Relaxed crystal structures

Zr2Se (P63/mmc), relaxed in r2SCAN+rVV10:
{"group": "P6_3/mmc", "cell": {"a": 3.497, "c": 12.311}, "sites": [["Zr", "4f", "1/3", "2/3", 0.0963], ["Se", "2b", 0, 0, 0.25]]}
